Relaxed structures: P63/mmc Ti(0001) on P-3m1 La2O3(0001)

7 cells of Ti(0001) on 4 of La2O3(0001), with [41-50] along [11-20]; the film is strained by +1.2% and +1.2% in the plane and −0.7% along its normal. The learned potential PET-MAD placed the film on the substrate, for up to three pairs of terminations. DFT then relaxed up to 6 Å on each side of the interface, with the rest of the substrate held and the rest of the film rigid, and the same atoms of each slab alone.

The interface (La24O36Ti35), relaxed in r2SCAN+rVV10:
95
Lattice="7.8482 0 0 -3.9241 6.7967 0 0 0 40.96" pbc="T T F"
O -0.001 2.262 6.675
O 3.923 2.262 6.675
O -1.963 5.66 6.675
O 1.961 5.66 6.675
La 1.959 1.127 7.303
La 5.883 1.127 7.303
La -0.003 4.525 7.303
La 3.921 4.525 7.303
O 0.003 0.007 8.838
O 3.927 0.007 8.838
O -1.959 3.405 8.838
O 1.965 3.405 8.838
La -0.003 2.263 10.332
La 3.921 2.263 10.332
La -1.965 5.662 10.332
La 1.959 5.662 10.332
O 1.964 1.134 11.005
O 5.888 1.134 11.005
O 0.002 4.532 11.005
O 3.926 4.532 11.005
O 0 2.266 12.771
O 3.924 2.266 12.771
O -1.962 5.664 12.771
O 1.962 5.664 12.771
La 1.962 1.133 13.43
La 5.886 1.133 13.43
La 0 4.531 13.43
La 3.924 4.531 13.43
O 0 0 14.92
O 3.924 0 14.92
O -1.962 3.398 14.92
O 1.962 3.398 14.92
La 0 2.266 16.411
La 3.924 2.266 16.411
La -1.962 5.664 16.411
La 1.962 5.664 16.411
O 1.962 1.133 17.069
O 5.886 1.133 17.069
O 0 4.531 17.069
O 3.924 4.531 17.069
O -0.005 2.278 18.839
O -1.947 5.661 18.843
O 1.95 5.655 18.838
O 3.922 2.263 18.872
La 1.944 1.134 19.507
La 5.891 1.12 19.509
La 0.003 4.529 19.542
La 3.929 4.543 19.509
O 4.003 0.048 21.09
O 1.972 3.319 21.072
O 5.795 3.433 21.087
O 3.92 6.789 21.057
La 3.905 2.263 22.373
La -0.07 2.251 22.469
La 1.985 5.635 22.477
La -1.931 5.72 22.457
O 0.006 4.517 23.019
O 2.616 0.996 23.977
O 5.628 1.78 23.984
O 3.398 3.973 24.005
Ti -0.036 4.521 25.031
Ti 4.438 0.587 25.205
Ti 2.172 2.605 25.209
Ti 5.055 3.564 25.207
Ti -0.676 1.584 25.387
Ti 2.823 5.429 25.4
Ti -2.256 6.538 25.379
Ti 3.887 2.254 27.389
Ti 6.1 0.334 27.523
Ti 1.111 1.284 27.52
Ti -1.176 3.286 27.491
Ti 1.593 4.144 27.491
Ti 4.444 5.134 27.52
Ti -0.536 6.118 27.49
Ti 4.449 0.634 29.791
Ti -0.596 1.605 29.791
Ti 2.207 2.576 29.791
Ti 5.01 3.547 29.791
Ti -0.036 4.518 29.791
Ti 2.767 5.489 29.791
Ti -2.278 6.46 29.791
Ti 6.134 0.309 32.132
Ti 1.088 1.28 32.132
Ti 3.891 2.251 32.132
Ti -1.154 3.222 32.132
Ti 1.649 4.193 32.132
Ti 4.452 5.164 32.132
Ti -0.593 6.135 32.132
Ti 4.452 0.629 34.286
Ti -0.594 1.6 34.286
Ti 2.209 2.571 34.286
Ti 5.012 3.542 34.286
Ti -0.033 4.513 34.286
Ti 2.77 5.484 34.286
Ti -2.275 6.455 34.286

The strained slab of P63/mmc Ti(0001) alone (Ti35), relaxed in r2SCAN+rVV10:
35
Lattice="7.8482 0 0 -3.9241 6.7967 0 0 0 22.4" pbc="T T F"
Ti 4.443 0.631 6.727
Ti -0.602 1.602 6.727
Ti 2.201 2.573 6.727
Ti 5.004 3.544 6.727
Ti -0.041 4.515 6.727
Ti 2.762 5.486 6.727
Ti -2.284 6.457 6.727
Ti 6.125 0.307 8.86
Ti 1.08 1.278 8.86
Ti 3.883 2.249 8.86
Ti -1.162 3.22 8.86
Ti 1.64 4.191 8.86
Ti 4.443 5.162 8.86
Ti -0.602 6.133 8.86
Ti 4.445 0.631 11.196
Ti -0.6 1.603 11.196
Ti 2.203 2.573 11.196
Ti 5.006 3.544 11.196
Ti -0.039 4.515 11.196
Ti 2.764 5.486 11.196
Ti -2.282 6.457 11.196
Ti 6.13 0.306 13.537
Ti 1.085 1.278 13.537
Ti 3.888 2.248 13.537
Ti -1.158 3.219 13.537
Ti 1.645 4.19 13.537
Ti 4.448 5.161 13.537
Ti -0.597 6.132 13.537
Ti 4.448 0.626 15.692
Ti -0.597 1.597 15.692
Ti 2.206 2.568 15.692
Ti 5.009 3.539 15.692
Ti -0.037 4.51 15.692
Ti 2.766 5.481 15.692
Ti -2.279 6.452 15.692
